Relaxed structures: Hf2PbC

Biaxial strain was applied to Hf2PbC in the (0001) plane. Positive strain is tensile. Indices refer to the conventional cell of the ordered crystal (P63/mmc). The atoms and the rest of the lattice relaxed, so that the only stress is the imposed one.

Hf2PbC (P63/mmc), relaxed in N12 (VASP):
{"group": "P6_3/mmc", "cell": {"a": 3.32, "c": 14.56}, "sites": [["C", "2a", 0, 0, 0], ["Hf", "4f", "1/3", "2/3", 0.581], ["Pb", "2c", "1/3", "2/3", 0.25]]}

Hf2PbC (P63/mmc), relaxed in r2SCAN+SOC (our DFT code):
{"group": "P6_3/mmc", "cell": {"a": 3.37, "c": 14.517}, "sites": [["C", "2a", 0, 0, 0], ["Hf", "4f", "1/3", "2/3", 0.582], ["Pb", "2c", "1/3", "2/3", 0.25]]}

Hf2PbC (P63/mmc), -1.5% biaxial strain in the (0001) plane, relaxed in r2SCAN (our DFT code):
{"group": "P6_3/mmc", "cell": {"a": 3.32, "c": 14.744}, "sites": [["C", "2a", 0, 0, 0], ["Hf", "4f", "1/3", "2/3", 0.5822], ["Pb", "2c", "1/3", "2/3", 0.25]]}

Hf2PbC (P63/mmc), -1.5% biaxial strain in the (0001) plane, relaxed in PBEsol (our DFT code):
{"group": "P6_3/mmc", "cell": {"a": 3.29, "c": 14.726}, "sites": [["C", "2a", 0, 0, 0], ["Hf", "4f", "1/3", "2/3", 0.5826], ["Pb", "2c", "1/3", "2/3", 0.25]]}

Hf2PbC (P63/mmc), -1.5% biaxial strain in the (0001) plane, relaxed in N12 (VASP):
{"group": "P6_3/mmc", "cell": {"a": 3.27, "c": 14.756}, "sites": [["C", "2a", 0, 0, 0], ["Hf", "4f", "1/3", "2/3", 0.5817], ["Pb", "2c", "1/3", "2/3", 0.25]]}

Hf2PbC (P63/mmc), -1.5% biaxial strain in the (0001) plane, relaxed in HSE06 (our DFT code):
{"group": "P6_3/mmc", "cell": {"a": 3.318, "c": 14.678}, "sites": [["C", "2a", 0, 0, 0], ["Hf", "4f", "1/3", "2/3", 0.5825], ["Pb", "2c", "1/3", "2/3", 0.25]]}

Hf2PbC (P63/mmc), -0.75% biaxial strain in the (0001) plane, relaxed in r2SCAN (our DFT code):
{"group": "P6_3/mmc", "cell": {"a": 3.345, "c": 14.66}, "sites": [["C", "2a", 0, 0, 0], ["Hf", "4f", "1/3", "2/3", 0.5819], ["Pb", "2c", "1/3", "2/3", 0.25]]}

Hf2PbC (P63/mmc), -0.75% biaxial strain in the (0001) plane, relaxed in PBEsol (our DFT code):
{"group": "P6_3/mmc", "cell": {"a": 3.315, "c": 14.624}, "sites": [["C", "2a", 0, 0, 0], ["Hf", "4f", "1/3", "2/3", 0.5822], ["Pb", "2c", "1/3", "2/3", 0.25]]}

Hf2PbC (P63/mmc), -0.75% biaxial strain in the (0001) plane, relaxed in N12 (VASP):
{"group": "P6_3/mmc", "cell": {"a": 3.295, "c": 14.644}, "sites": [["C", "2a", 0, 0, 0], ["Hf", "4f", "1/3", "2/3", 0.5813], ["Pb", "2c", "1/3", "2/3", 0.25]]}

Hf2PbC (P63/mmc), -0.75% biaxial strain in the (0001) plane, relaxed in HSE06 (our DFT code):
{"group": "P6_3/mmc", "cell": {"a": 3.343, "c": 14.617}, "sites": [["C", "2a", 0, 0, 0], ["Hf", "4f", "1/3", "2/3", 0.5824], ["Pb", "2c", "1/3", "2/3", 0.25]]}

Hf2PbC (P63/mmc), +0.75% biaxial strain in the (0001) plane, relaxed in r2SCAN (our DFT code):
{"group": "P6_3/mmc", "cell": {"a": 3.396, "c": 14.528}, "sites": [["C", "2a", 0, 0, 0], ["Hf", "4f", "1/3", "2/3", 0.5816], ["Pb", "2c", "1/3", "2/3", 0.25]]}

Hf2PbC (P63/mmc), +0.75% biaxial strain in the (0001) plane, relaxed in PBEsol (our DFT code):
{"group": "P6_3/mmc", "cell": {"a": 3.365, "c": 14.478}, "sites": [["C", "2a", 0, 0, 0], ["Hf", "4f", "1/3", "2/3", 0.5818], ["Pb", "2c", "1/3", "2/3", 0.25]]}

Hf2PbC (P63/mmc), +0.75% biaxial strain in the (0001) plane, relaxed in N12 (VASP):
{"group": "P6_3/mmc", "cell": {"a": 3.345, "c": 14.489}, "sites": [["C", "2a", 0, 0, 0], ["Hf", "4f", "1/3", "2/3", 0.5809], ["Pb", "2c", "1/3", "2/3", 0.25]]}

Hf2PbC (P63/mmc), +0.75% biaxial strain in the (0001) plane, relaxed in HSE06 (our DFT code):
{"group": "P6_3/mmc", "cell": {"a": 3.394, "c": 14.503}, "sites": [["C", "2a", 0, 0, 0], ["Hf", "4f", "1/3", "2/3", 0.5821], ["Pb", "2c", "1/3", "2/3", 0.25]]}

Hf2PbC (P63/mmc), +1.5% biaxial strain in the (0001) plane, relaxed in r2SCAN (our DFT code):
{"group": "P6_3/mmc", "cell": {"a": 3.421, "c": 14.467}, "sites": [["C", "2a", 0, 0, 0], ["Hf", "4f", "1/3", "2/3", 0.5815], ["Pb", "2c", "1/3", "2/3", 0.25]]}

Hf2PbC (P63/mmc), +1.5% biaxial strain in the (0001) plane, relaxed in PBEsol (our DFT code):
{"group": "P6_3/mmc", "cell": {"a": 3.39, "c": 14.412}, "sites": [["C", "2a", 0, 0, 0], ["Hf", "4f", "1/3", "2/3", 0.5816], ["Pb", "2c", "1/3", "2/3", 0.25]]}

Hf2PbC (P63/mmc), +1.5% biaxial strain in the (0001) plane, relaxed in N12 (VASP):
{"group": "P6_3/mmc", "cell": {"a": 3.37, "c": 14.424}, "sites": [["C", "2a", 0, 0, 0], ["Hf", "4f", "1/3", "2/3", 0.5807], ["Pb", "2c", "1/3", "2/3", 0.25]]}

Hf2PbC (P63/mmc), +1.5% biaxial strain in the (0001) plane, relaxed in r2SCAN+SOC (our DFT code):
{"group": "P6_3/mmc", "cell": {"a": 3.42, "c": 14.389}, "sites": [["C", "2a", 0, 0, 0], ["Hf", "4f", "1/3", "2/3", 0.5818], ["Pb", "2c", "1/3", "2/3", 0.25]]}

Hf2PbC (P63/mmc), +1.5% biaxial strain in the (0001) plane, relaxed in HSE06 (our DFT code):
{"group": "P6_3/mmc", "cell": {"a": 3.419, "c": 14.448}, "sites": [["C", "2a", 0, 0, 0], ["Hf", "4f", "1/3", "2/3", 0.582], ["Pb", "2c", "1/3", "2/3", 0.25]]}

Hf2PbC (P63/mmc), +1.5% biaxial strain in the (0001) plane, other dimensions held, relaxed in r2SCAN (our DFT code):
{"group": "P6_3/mmc", "cell": {"a": 3.421, "c": 14.591}, "sites": [["C", "2a", 0, 0, 0], ["Hf", "4f", "1/3", "2/3", 0.5811], ["Pb", "2c", "1/3", "2/3", 0.25]]}

Hf2PbC (P63/mmc), +1.5% biaxial strain in the (0001) plane, other dimensions held, relaxed in PBEsol (our DFT code):
{"group": "P6_3/mmc", "cell": {"a": 3.39, "c": 14.547}, "sites": [["C", "2a", 0, 0, 0], ["Hf", "4f", "1/3", "2/3", 0.5812], ["Pb", "2c", "1/3", "2/3", 0.25]]}

Hf2PbC (P63/mmc), +1.5% biaxial strain in the (0001) plane, other dimensions held, relaxed in N12 (VASP):
{"group": "P6_3/mmc", "cell": {"a": 3.37, "c": 14.56}, "sites": [["C", "2a", 0, 0, 0], ["Hf", "4f", "1/3", "2/3", 0.5802], ["Pb", "2c", "1/3", "2/3", 0.25]]}

Hf2PbC (P63/mmc), +1.5% biaxial strain in the (0001) plane, other dimensions held, relaxed in HSE06 (our DFT code):
{"group": "P6_3/mmc", "cell": {"a": 3.419, "c": 14.558}, "sites": [["C", "2a", 0, 0, 0], ["Hf", "4f", "1/3", "2/3", 0.5816], ["Pb", "2c", "1/3", "2/3", 0.25]]}
